Relaxed structures from a DFT study of interstitial H in amorphous In-Ga-Zn oxide (In:Ga:Zn = 3:1:2)

They can include metastable forms and reference structures, such as a clean host or a free molecule. Learned potentials proposed many of the starting structures, and made any amorphous part.

A periodic cell (Ga12HIn36O96Zn24, charge +1), relaxed in r2SCAN:
169
Lattice="12.9662 0 0 0 12.9662 0 0 0 12.9662" pbc="T T T"
Ga 0.646 0.448 0.082
Zn 4.533 7.007 0.058
O 6.839 8.646 0.134
Ga 8.936 11.754 0.211
In 10.521 2.049 0.372
O 8.745 3.064 0.451
In 12.119 5.415 0.645
Zn 7.325 1.8 0.742
Zn 3.929 0.026 0.9
O 0.995 4.481 0.864
O 5.942 5.843 0.923
O 4.93 11.179 1.04
Zn 8.721 4.835 1.119
O 12.594 12.255 1.102
O 2.104 0.484 1.193
In 10.902 9.339 1.244
O 7.624 12.879 1.371
Zn 4.87 4.329 1.513
In 0.74 10.556 1.49
In 3.52 9.695 1.69
O 6.065 2.811 1.791
O 11.771 7.317 1.757
O 4.538 7.957 1.838
O 1.556 8.512 1.795
O 9.753 11.233 1.822
O 10.584 4.77 1.945
In 6.871 7.645 1.926
O 9.117 8.442 1.998
O 10.321 1.336 2.416
Ga 1.692 4.215 2.568
O 8.154 5.94 2.585
O 3.387 4.995 2.659
In 6.027 11.885 2.679
O 4.361 0.471 2.823
In 10.074 6.798 2.942
Zn 0.465 7.349 2.88
O 6.911 9.872 2.934
O 12.052 10.216 2.895
O 2.308 10.956 2.921
In 11.4 12.36 2.866
Zn 8.688 0.432 3.081
Zn 10.173 3.229 3.088
In 2.084 0.519 3.262
O 0.496 5.44 3.341
O 1.479 2.614 3.465
In 5.554 2.013 3.607
In 4.014 6.731 3.623
In 8.942 10.069 3.577
O 6.121 7.057 3.868
O 6.944 0.432 4.026
O 12.947 0.149 4.156
O 8.535 3.392 4.184
In 7.103 5.061 4.162
O 9.703 12.055 4.266
Zn 2 9.563 4.35
O 11.427 3.346 4.631
O 5.466 3.813 4.589
O 10.083 8.518 4.553
O 3.787 8.654 4.633
O 5.201 11.183 4.628
Zn 12.892 2.071 4.66
Ga 12.359 4.961 4.718
O 10.731 5.859 4.659
O 0.567 8.219 4.685
In 5.974 9.134 4.698
Zn 11.884 9.392 4.7
O 2.506 0.412 5.292
O 7.75 10.375 5.518
O 3.748 6.107 5.651
In 6.743 12.228 5.791
In 9.581 3.905 5.878
O 1.696 10.742 5.867
In 3.58 11.682 5.861
O 7.976 5.556 5.986
O 11.676 10.682 6.104
O 0.281 5.589 6.184
In 10.269 7.092 6.248
In 0.259 12.243 6.233
In 4.171 4.223 6.286
Ga 0.55 7.381 6.402
In 10 11.966 6.375
O 0.265 2.535 6.525
O 6.186 8.067 6.541
O 4.311 2.178 6.727
O 8.287 0.187 6.794
In 4.038 7.91 6.766
In 2.193 1.835 6.867
O 11.525 0.19 7.088
O 11.924 8.044 7.054
O 5.12 12.513 7.094
Ga 7.267 6.688 7.23
Zn 7.965 9.515 7.222
O 10.379 5.203 7.253
O 1.971 7.947 7.418
O 3.852 10.053 7.369
O 8.841 7.814 7.525
O 9.823 2.619 7.628
O 2.395 3.894 7.61
O 5.679 4.735 7.704
Zn 11.844 1.922 7.824
H 6.335 4.022 7.797
Zn 0.48 4.545 7.806
Zn 1.928 9.934 7.752
O 1.424 0.201 7.902
O 9.526 10.598 8.053
Ga 8.645 1.301 8.192
In 11.515 9.794 8.188
In 5.305 1.291 8.343
O 0.384 10.67 8.477
O 7.137 2.327 8.678
O 6.717 10.065 8.66
Ga 10.345 4.285 8.822
O 4.392 7.453 8.815
In 4.891 11.109 8.87
O 12.093 3.64 8.971
O 0.522 6.181 9.128
O 7.131 6.6 9.064
Zn 2.698 3.471 9.446
In 2.386 7.049 9.467
Zn 9.287 7.517 9.46
O 9.002 0.127 9.604
In 5.269 5.606 9.634
In 0.384 12.421 9.59
O 6.034 12.695 9.579
In 8.267 11.011 9.795
O 11.881 1.133 9.906
O 3.96 1.97 9.863
O 10.459 5.971 9.888
O 11.318 8.506 9.915
O 3.043 11.518 9.891
In 6.197 8.39 9.981
O 9.237 3.607 10.207
O 3.284 5.209 10.152
Ga 12.128 6.821 10.166
O 11.444 11.46 10.245
Ga 7.57 2.956 10.409
O 8.278 8.859 10.433
Ga 10.553 0.061 10.616
O 1.931 8.741 10.585
Zn 3.123 0.309 10.795
In 12.523 2.883 10.945
O 1.533 3.267 10.946
O 6.27 4.194 10.912
O 4.943 9.903 10.94
Ga 3.059 10.114 11.107
O 5.551 6.911 11.317
Zn 11.426 9.885 11.333
O 1.298 0.03 11.375
Zn 6.334 12.905 11.447
Zn 9.76 5.023 11.503
O 6.929 1.783 11.702
In 4.915 2.584 11.714
O 7.548 11.442 11.85
O 12.745 6.631 11.926
O 4.553 0.51 12.15
O 11.249 4.034 12.205
In 2.263 4.779 12.17
Zn 6.854 5.742 12.169
Zn 8.577 8.421 12.344
O 9.921 0.205 12.359
O 8.699 6.239 12.524
O 2.719 6.748 12.527
O 9.804 9.984 12.482
In 1.195 8.137 12.578
Zn 6.02 10.276 12.608
O 12.471 1.826 12.803
O 12.582 9.537 12.876
O 2.462 10.159 12.863
O 3.849 3.713 12.952

A periodic cell (Ga12HIn36O96Zn24, charge +1), relaxed in HSE06:
169
Lattice="12.9662 0 0 0 12.9662 0 0 0 12.9662" pbc="T T T"
Ga 0.66 0.442 0.078
Zn 4.525 7.002 0.06
O 6.847 8.644 0.164
Ga 8.939 11.751 0.207
In 10.533 2.014 0.387
O 8.783 3.036 0.527
In 12.112 5.412 0.64
Zn 7.328 1.803 0.737
Zn 3.935 0.028 0.909
O 0.988 4.501 0.877
O 5.933 5.841 0.923
Zn 8.741 4.841 1.121
O 4.934 11.17 1.053
O 12.626 12.245 1.108
O 2.108 0.496 1.203
In 10.904 9.337 1.248
O 7.619 12.868 1.365
Zn 4.854 4.323 1.502
In 0.742 10.535 1.493
In 3.516 9.685 1.674
O 6.048 2.801 1.78
O 11.757 7.312 1.757
O 1.544 8.503 1.774
O 9.754 11.243 1.82
In 6.857 7.624 1.932
O 4.53 7.959 1.853
O 10.594 4.782 1.954
O 9.132 8.447 2.014
O 10.344 1.317 2.427
Ga 1.687 4.24 2.579
O 8.15 5.942 2.597
O 3.387 5.004 2.675
In 6.02 11.877 2.685
O 4.37 0.482 2.835
In 10.069 6.799 2.941
Zn 0.45 7.361 2.878
O 12.049 10.215 2.885
O 2.313 10.916 2.905
In 11.42 12.349 2.859
O 6.919 9.88 2.955
Zn 8.709 0.37 3.056
Zn 10.162 3.224 3.089
In 2.091 0.568 3.261
O 0.5 5.455 3.364
O 1.469 2.632 3.456
In 5.587 2.008 3.594
In 4.029 6.726 3.639
In 8.944 10.059 3.578
O 6.122 7.056 3.866
O 6.953 0.417 4.017
O 12.951 0.156 4.144
O 8.534 3.411 4.195
In 7.101 5.06 4.17
O 9.727 12.018 4.267
Zn 2.016 9.569 4.366
Zn 12.877 2.085 4.644
O 11.415 3.367 4.635
O 5.481 3.789 4.593
O 10.084 8.532 4.565
O 3.796 8.636 4.649
O 5.199 11.185 4.627
Ga 12.341 4.979 4.719
O 10.722 5.885 4.661
O 0.569 8.234 4.686
In 5.969 9.143 4.696
Zn 11.881 9.403 4.702
O 2.502 0.419 5.282
O 7.741 10.379 5.521
O 3.781 6.094 5.663
In 6.754 12.227 5.782
In 9.562 3.905 5.884
O 1.715 10.774 5.869
In 3.595 11.707 5.858
O 7.926 5.532 6.005
O 11.708 10.693 6.117
O 0.253 5.606 6.19
In 0.267 12.267 6.207
In 4.176 4.208 6.291
In 10.282 7.103 6.252
Ga 0.551 7.392 6.396
In 10.019 11.955 6.372
O 0.261 2.521 6.508
O 6.183 8.084 6.529
O 4.276 2.171 6.734
O 8.305 0.161 6.786
In 4.042 7.912 6.766
In 2.173 1.833 6.867
O 11.924 8.058 7.046
O 11.528 0.19 7.062
O 5.141 12.526 7.075
O 10.34 5.208 7.247
Ga 7.268 6.713 7.218
Zn 7.972 9.527 7.223
O 1.975 7.96 7.403
O 3.866 10.072 7.361
O 8.843 7.814 7.515
O 9.805 2.613 7.617
O 2.38 3.877 7.611
Zn 1.937 9.957 7.739
Zn 11.832 1.924 7.805
H 6.309 3.99 7.837
Zn 0.479 4.555 7.809
O 5.624 4.669 7.759
O 1.403 0.2 7.894
O 9.555 10.583 8.057
Ga 8.638 1.283 8.181
In 11.546 9.799 8.185
In 5.278 1.303 8.336
O 0.401 10.649 8.534
O 7.128 2.3 8.667
O 6.738 10.084 8.682
Ga 10.339 4.29 8.813
O 4.378 7.463 8.806
In 4.902 11.109 8.86
O 12.077 3.639 8.964
O 7.086 6.616 9.036
O 0.519 6.203 9.123
In 2.38 7.055 9.448
Zn 9.332 7.549 9.445
Zn 2.702 3.491 9.458
O 8.999 0.102 9.592
In 5.251 5.623 9.636
In 0.379 12.427 9.591
O 5.954 12.727 9.581
In 8.311 10.972 9.807
O 11.875 1.135 9.904
O 3.953 1.983 9.868
O 10.467 5.973 9.882
O 11.316 8.507 9.906
O 3.069 11.496 9.899
In 6.2 8.389 9.971
O 9.212 3.623 10.182
O 3.273 5.237 10.15
Ga 12.132 6.823 10.171
O 11.447 11.469 10.259
Ga 7.548 2.97 10.378
O 8.281 8.843 10.437
Ga 10.548 0.064 10.609
O 1.953 8.712 10.606
Zn 3.151 0.285 10.799
In 12.509 2.881 10.94
O 1.494 3.326 10.935
O 6.252 4.197 10.894
O 4.959 9.887 10.941
Ga 3.077 10.091 11.105
O 5.551 6.924 11.311
Zn 11.434 9.887 11.338
O 1.307 0.04 11.363
Zn 6.358 12.923 11.425
Zn 9.768 5.014 11.485
O 6.933 1.808 11.693
In 4.914 2.581 11.704
O 7.558 11.441 11.835
O 12.731 6.64 11.932
O 4.568 0.521 12.162
O 11.252 4.027 12.206
In 2.255 4.78 12.181
Zn 6.837 5.743 12.163
O 9.917 0.202 12.351
Zn 8.57 8.419 12.354
O 8.69 6.204 12.522
O 9.807 9.974 12.491
O 2.706 6.732 12.56
In 1.195 8.127 12.581
Zn 6.028 10.27 12.611
O 12.464 1.803 12.784
O 3.849 3.715 12.925
O 12.582 9.528 12.884
O 2.475 10.147 12.856

A periodic cell (Ga12HIn36O96Zn24, charge -1), relaxed in r2SCAN:
169
Lattice="12.9662 0 0 0 12.9662 0 0 0 12.9662" pbc="T T T"
Ga 0.725 0.479 0.048
Zn 4.504 7.001 0.064
O 6.754 8.656 0.065
Ga 8.929 11.863 0.198
In 10.564 2.132 0.439
O 8.748 3.074 0.507
In 12.152 5.407 0.651
Zn 7.308 1.844 0.803
O 0.987 4.405 0.881
O 5.929 5.843 0.921
Zn 3.959 0.113 0.951
Zn 8.7 4.867 1.096
O 4.941 11.219 1.105
O 12.631 12.3 1.087
O 2.124 0.517 1.232
In 10.912 9.448 1.165
O 9.215 8.297 1.416
Zn 4.866 4.324 1.542
In 0.764 10.603 1.504
O 7.669 12.931 1.457
O 11.881 7.344 1.696
In 3.528 9.743 1.722
O 4.527 7.991 1.82
O 9.75 11.193 1.774
O 6.075 2.847 1.879
O 10.568 4.816 1.905
In 6.801 7.677 1.877
O 1.579 8.568 1.851
O 10.377 1.384 2.463
O 8.159 6.063 2.527
Ga 1.718 4.209 2.59
O 3.384 5.046 2.616
In 6.068 11.956 2.708
In 10.11 6.867 2.79
O 4.428 0.509 2.858
Zn 0.493 7.349 2.897
O 6.987 9.861 2.937
O 12.052 10.268 2.865
O 2.32 11.015 2.942
In 11.442 12.423 2.87
Zn 8.717 0.615 3.156
Zn 10.19 3.363 3.213
In 2.117 0.507 3.294
O 0.571 5.465 3.35
O 1.587 2.616 3.508
In 3.967 6.776 3.609
In 8.944 10.245 3.607
In 5.56 2.074 3.713
O 6.081 7.103 3.842
O 6.984 0.503 4.1
O 8.499 3.46 4.119
In 7.1 5.131 4.052
O 0.049 0.134 4.187
O 9.973 8.564 4.234
O 9.727 12.151 4.266
Zn 1.986 9.584 4.351
O 11.587 3.352 4.499
O 5.425 3.95 4.529
O 10.906 6.084 4.529
O 3.794 8.724 4.6
Zn 11.799 9.285 4.606
O 5.289 11.205 4.639
Zn 12.951 2.067 4.675
Ga 12.359 4.976 4.688
O 0.551 8.246 4.689
In 6.005 9.146 4.711
O 2.684 0.473 5.275
O 3.592 6.177 5.599
O 7.84 10.407 5.609
O 7.955 5.766 5.844
O 1.76 10.79 5.843
In 6.808 12.258 5.834
In 3.651 11.715 5.876
O 11.63 10.571 6.023
In 8.728 3.595 6.23
O 0.285 5.551 6.175
In 10.028 6.818 6.204
In 4.251 4.345 6.31
In 0.245 12.155 6.287
Ga 0.478 7.347 6.38
In 10.008 11.851 6.418
H 7.238 2.742 6.538
O 0.293 2.495 6.57
O 6.125 8.171 6.575
O 4.377 2.263 6.683
In 2.254 1.859 6.836
In 3.988 7.917 6.761
O 8.354 0.043 6.942
O 11.754 7.87 6.926
O 11.531 0.121 7.044
O 5.209 12.518 7.138
O 10.058 4.919 7.16
Ga 7.004 6.608 7.213
O 3.877 10.081 7.348
O 1.888 8.003 7.396
Zn 7.955 9.514 7.361
O 5.656 5.225 7.531
O 8.761 7.763 7.495
O 2.433 3.92 7.578
Zn 1.947 9.985 7.745
Zn 11.854 1.847 7.826
O 9.861 2.395 7.828
Zn 0.493 4.482 7.758
O 1.528 0.186 7.865
In 11.55 9.601 8.075
O 9.627 10.473 8.181
In 5.297 1.367 8.316
O 0.314 10.729 8.293
Ga 8.732 1.062 8.407
Ga 10.332 4.148 8.783
O 7.199 1.969 8.944
O 4.326 7.588 8.851
O 6.835 10.12 8.908
In 4.905 11.025 8.901
O 12.108 3.66 8.955
O 0.511 6.176 9.067
O 7.113 6.665 9.11
Zn 2.667 3.548 9.433
In 2.339 7.082 9.44
Zn 9.059 7.242 9.393
In 5.225 5.631 9.538
In 0.586 12.393 9.603
O 3.954 2.114 9.82
O 10.468 5.932 9.803
O 2.861 11.375 9.826
O 5.359 12.803 9.786
O 9.134 12.837 9.777
O 11.938 1.148 9.872
O 11.508 8.524 9.913
Ga 12.128 6.785 10.134
In 6.202 8.397 10.132
In 8.63 10.71 10.14
O 9.224 3.603 10.23
O 3.253 5.279 10.162
Ga 7.574 2.938 10.473
O 11.794 11.569 10.472
O 8.349 8.623 10.578
Ga 10.722 0.051 10.745
Zn 3.344 0.213 10.697
O 1.859 8.686 10.674
O 6.228 4.179 10.825
In 12.53 2.883 10.921
O 1.513 3.344 10.933
O 4.872 9.918 10.981
Ga 2.987 10.076 11.134
O 5.463 6.857 11.314
Zn 11.566 9.885 11.276
O 1.478 0.147 11.364
Zn 6.346 12.953 11.41
Zn 9.798 5.012 11.468
In 4.879 2.607 11.678
O 6.914 1.811 11.796
O 12.749 6.587 11.903
O 7.463 11.496 11.923
Zn 6.771 5.664 12.127
O 4.564 0.575 12.222
O 11.266 4.027 12.21
In 2.255 4.788 12.194
O 9.791 10.313 12.171
O 9.941 0.32 12.421
O 8.617 6.109 12.451
Zn 8.607 8.3 12.483
Zn 5.983 10.339 12.644
O 2.668 6.727 12.678
In 1.148 8.098 12.654
O 12.48 1.799 12.758
O 12.593 9.558 12.895
O 2.447 10.194 12.9
O 3.869 3.749 12.951

A periodic cell (Ga12HIn36O96Zn24, charge -1), relaxed in HSE06:
169
Lattice="12.9662 0 0 0 12.9662 0 0 0 12.9662" pbc="T T T"
Ga 0.743 0.488 0.053
Zn 4.482 6.993 0.057
O 6.743 8.639 0.106
Ga 8.945 11.857 0.163
In 10.582 2.101 0.446
O 8.786 3.041 0.602
In 12.139 5.409 0.65
Zn 7.316 1.837 0.798
O 0.981 4.439 0.9
O 5.903 5.834 0.913
Zn 3.961 0.097 0.962
Zn 8.709 4.864 1.105
O 4.942 11.203 1.124
O 12.662 12.302 1.089
In 10.94 9.423 1.201
O 2.132 0.527 1.253
O 9.272 8.26 1.335
Zn 4.845 4.313 1.542
In 0.777 10.601 1.49
O 7.672 12.918 1.465
O 11.889 7.329 1.714
In 3.52 9.728 1.703
O 9.756 11.162 1.733
O 4.497 7.976 1.835
O 1.568 8.564 1.811
O 6.064 2.839 1.863
O 10.569 4.841 1.916
In 6.749 7.641 1.886
O 10.409 1.359 2.467
O 8.145 6.078 2.533
Ga 1.712 4.228 2.606
O 3.385 5.044 2.64
In 6.059 11.952 2.717
In 10.103 6.871 2.785
O 4.449 0.515 2.868
Zn 0.498 7.364 2.9
O 12.078 10.286 2.853
O 2.329 10.982 2.923
In 11.476 12.418 2.868
O 6.979 9.864 2.955
Zn 8.737 0.565 3.127
Zn 10.186 3.354 3.209
In 2.124 0.545 3.305
O 0.595 5.488 3.386
O 1.583 2.629 3.505
In 3.97 6.765 3.633
In 8.93 10.262 3.582
In 5.603 2.07 3.694
O 6.071 7.096 3.847
O 6.995 0.489 4.102
O 8.505 3.481 4.139
In 7.11 5.137 4.07
O 9.99 8.607 4.139
O 0.068 0.139 4.187
O 9.75 12.126 4.244
Zn 1.999 9.598 4.363
O 11.6 3.379 4.474
O 5.455 3.924 4.544
O 10.892 6.12 4.542
O 3.797 8.706 4.62
Zn 11.793 9.3 4.597
Zn 12.945 2.079 4.675
Ga 12.345 5.004 4.683
O 0.552 8.266 4.693
In 5.998 9.15 4.716
O 5.289 11.206 4.651
O 2.711 0.493 5.272
O 3.611 6.161 5.614
O 7.838 10.409 5.607
O 1.781 10.825 5.841
In 6.819 12.253 5.833
O 7.946 5.759 5.859
In 3.667 11.74 5.886
O 11.635 10.576 6.025
In 8.708 3.586 6.239
O 0.242 5.572 6.189
In 4.263 4.333 6.32
In 10.043 6.78 6.251
In 0.246 12.155 6.295
Ga 0.467 7.363 6.377
In 10.02 11.847 6.405
O 0.292 2.488 6.57
H 7.231 2.736 6.56
O 6.107 8.165 6.561
O 4.36 2.27 6.726
In 2.244 1.863 6.835
In 3.98 7.916 6.76
O 8.372 0.026 6.929
O 11.743 7.888 6.924
O 11.531 0.125 7.009
O 5.232 12.524 7.137
O 10.035 4.896 7.17
Ga 6.985 6.613 7.205
O 1.883 8.01 7.387
Zn 7.979 9.524 7.364
O 3.885 10.099 7.352
O 5.648 5.223 7.54
O 8.758 7.756 7.484
O 2.422 3.908 7.583
Zn 1.95 9.992 7.729
Zn 11.852 1.838 7.83
O 9.853 2.384 7.83
Zn 0.489 4.49 7.759
O 1.523 0.197 7.864
In 11.558 9.61 8.077
O 9.64 10.47 8.186
In 5.285 1.358 8.327
O 0.314 10.741 8.279
Ga 8.737 1.039 8.401
Ga 10.326 4.128 8.787
O 4.305 7.59 8.839
O 7.192 1.928 8.941
O 6.84 10.118 8.917
In 4.911 11.02 8.906
O 12.099 3.666 8.963
O 0.504 6.197 9.078
O 7.089 6.684 9.094
Zn 2.678 3.556 9.445
In 2.329 7.083 9.438
Zn 9.035 7.24 9.389
In 5.208 5.648 9.531
In 0.621 12.395 9.606
O 3.962 2.12 9.834
O 10.459 5.942 9.802
O 2.861 11.366 9.838
O 5.33 12.796 9.79
O 9.154 12.818 9.764
O 11.936 1.159 9.874
O 11.522 8.543 9.909
Ga 12.115 6.799 10.136
In 6.195 8.398 10.12
O 9.194 3.611 10.212
O 3.251 5.295 10.154
In 8.635 10.696 10.159
Ga 7.549 2.942 10.438
O 11.861 11.596 10.488
O 8.325 8.604 10.597
Ga 10.736 0.035 10.736
Zn 3.36 0.208 10.714
O 1.868 8.671 10.688
O 6.204 4.175 10.794
In 12.524 2.879 10.925
O 1.486 3.388 10.926
O 4.875 9.907 10.978
Ga 2.992 10.062 11.134
O 5.458 6.868 11.302
Zn 11.574 9.911 11.276
Zn 6.344 0.006 11.404
O 1.493 0.17 11.365
Zn 9.805 4.996 11.453
In 4.877 2.609 11.68
O 6.913 1.839 11.79
O 12.711 6.603 11.912
O 7.439 11.508 11.93
Zn 6.731 5.642 12.117
O 9.786 10.412 12.055
O 4.574 0.591 12.24
O 11.265 4.017 12.216
In 2.243 4.784 12.205
O 9.945 0.334 12.403
O 8.583 6.045 12.441
Zn 8.566 8.201 12.479
In 1.129 8.088 12.649
O 2.647 6.719 12.665
Zn 5.997 10.329 12.654
O 12.495 1.805 12.764
O 3.865 3.757 12.932
O 12.579 9.553 12.904
O 2.453 10.206 12.894

A periodic cell (Ga12HIn36O96Zn24, charge +1), relaxed in r2SCAN:
169
Lattice="12.9662 0 0 0 12.9662 0 0 0 12.9662" pbc="T T T"
O 3.87 3.677 0.005
Ga 0.664 0.465 0.08
Zn 4.519 6.998 0.073
O 6.867 8.645 0.116
Ga 8.949 11.753 0.21
In 10.534 2.004 0.363
O 8.792 3.048 0.543
In 12.139 5.428 0.632
Zn 7.311 1.856 0.813
Zn 3.934 0.006 0.873
O 1.003 4.481 0.871
O 5.952 5.839 0.922
O 4.948 11.178 1.05
Zn 8.793 4.872 1.055
O 12.61 12.283 1.115
O 2.122 0.491 1.187
In 10.911 9.35 1.25
O 7.63 12.908 1.383
Zn 4.874 4.326 1.519
In 0.761 10.581 1.491
In 3.536 9.702 1.705
O 11.794 7.334 1.772
O 4.556 7.961 1.837
O 1.58 8.527 1.818
O 9.755 11.231 1.822
O 10.62 4.803 1.946
In 6.876 7.65 1.92
O 6.19 2.947 1.98
O 9.132 8.443 2.007
O 10.348 1.309 2.421
O 8.189 5.941 2.549
Ga 1.696 4.214 2.576
O 3.39 4.995 2.648
In 6.047 11.897 2.68
O 4.391 0.479 2.78
Zn 0.488 7.357 2.89
O 6.915 9.852 2.93
O 12.068 10.23 2.895
O 2.324 10.985 2.921
In 11.415 12.359 2.885
Zn 10.198 3.222 3.015
In 10.099 6.808 2.953
Zn 8.694 0.446 3.101
In 2.093 0.502 3.255
O 1.476 2.605 3.446
O 0.504 5.448 3.357
In 4.01 6.734 3.622
In 8.945 10.056 3.584
In 5.499 1.99 3.68
In 7.069 4.905 3.929
O 6.134 6.991 3.858
O 6.947 0.436 4.049
O 8.577 3.345 4.141
O 0.015 0.128 4.185
Zn 2.013 9.581 4.348
O 9.704 12.039 4.27
O 11.45 3.328 4.588
O 10.113 8.499 4.553
O 3.797 8.675 4.607
O 5.22 11.187 4.619
Zn 12.919 2.054 4.655
O 5.457 3.796 4.652
Ga 12.342 4.966 4.707
O 10.669 5.816 4.681
O 0.579 8.229 4.699
In 5.962 9.121 4.685
Zn 11.9 9.398 4.685
O 2.647 0.499 5.249
O 7.756 10.339 5.525
O 3.581 6.146 5.611
In 9.656 3.776 5.831
O 1.721 10.788 5.839
In 6.761 12.202 5.799
In 3.604 11.717 5.85
O 7.674 5.2 6.048
O 11.675 10.653 6.106
O 0.19 5.606 6.209
In 10.311 7.097 6.275
In 0.239 12.215 6.284
In 4.192 4.333 6.365
H 7.062 4.544 6.44
Ga 0.559 7.386 6.409
In 9.991 11.907 6.383
O 0.267 2.531 6.515
O 6.13 8.059 6.525
O 8.306 0.152 6.799
In 2.22 1.874 6.835
O 4.331 2.273 6.782
In 4.008 7.9 6.776
O 11.5 0.165 7.101
O 11.934 8.034 7.1
O 5.141 12.544 7.088
O 10.208 5.174 7.222
Zn 7.919 9.416 7.219
Ga 7.003 6.572 7.281
O 3.865 10.079 7.345
O 8.69 7.644 7.388
O 1.955 7.973 7.441
O 9.85 2.569 7.624
O 2.372 3.927 7.621
O 5.633 5.172 7.597
Zn 1.953 9.963 7.732
Zn 11.873 1.897 7.828
Zn 0.485 4.571 7.828
O 1.447 0.244 7.88
O 9.521 10.501 8.035
Ga 8.673 1.248 8.207
In 11.541 9.797 8.223
In 5.331 1.329 8.338
O 0.396 10.747 8.38
O 7.189 2.257 8.718
O 6.713 10.059 8.671
Ga 10.322 4.27 8.793
O 4.366 7.551 8.866
In 4.894 11.124 8.862
O 12.076 3.656 8.952
O 0.53 6.183 9.15
O 7.153 6.641 9.156
Zn 2.687 3.479 9.448
Zn 9.072 7.354 9.383
In 2.381 7.072 9.504
O 9.04 0.051 9.597
In 5.247 5.611 9.605
In 0.446 12.438 9.589
O 5.983 12.722 9.6
O 10.45 6 9.828
In 8.308 10.944 9.796
O 11.905 1.138 9.897
O 3.957 1.987 9.858
O 11.433 8.556 9.943
O 3.024 11.515 9.879
In 6.157 8.412 10.036
O 9.244 3.617 10.205
O 3.273 5.217 10.17
Ga 12.12 6.85 10.155
O 11.511 11.455 10.235
Ga 7.572 2.968 10.401
O 8.298 8.834 10.411
Ga 10.594 0.037 10.602
O 1.916 8.763 10.622
Zn 3.164 0.307 10.786
In 12.517 2.904 10.931
O 6.259 4.199 10.886
O 1.529 3.27 10.953
O 4.938 9.941 10.973
Ga 3.055 10.133 11.126
O 5.505 6.9 11.33
O 1.334 0.039 11.381
Zn 11.47 9.897 11.353
Zn 6.39 12.934 11.444
Zn 9.796 5.053 11.46
In 4.924 2.588 11.682
O 6.956 1.821 11.752
O 12.722 6.652 11.929
O 7.566 11.441 11.852
O 4.585 0.515 12.145
Zn 6.839 5.751 12.149
O 11.252 4.05 12.197
In 2.284 4.761 12.186
O 9.949 0.183 12.342
Zn 8.605 8.423 12.318
O 8.698 6.237 12.483
O 9.825 9.986 12.473
O 2.701 6.739 12.552
In 1.189 8.138 12.599
Zn 6.042 10.287 12.624
O 12.481 1.835 12.785
O 12.601 9.555 12.908
O 2.472 10.187 12.886
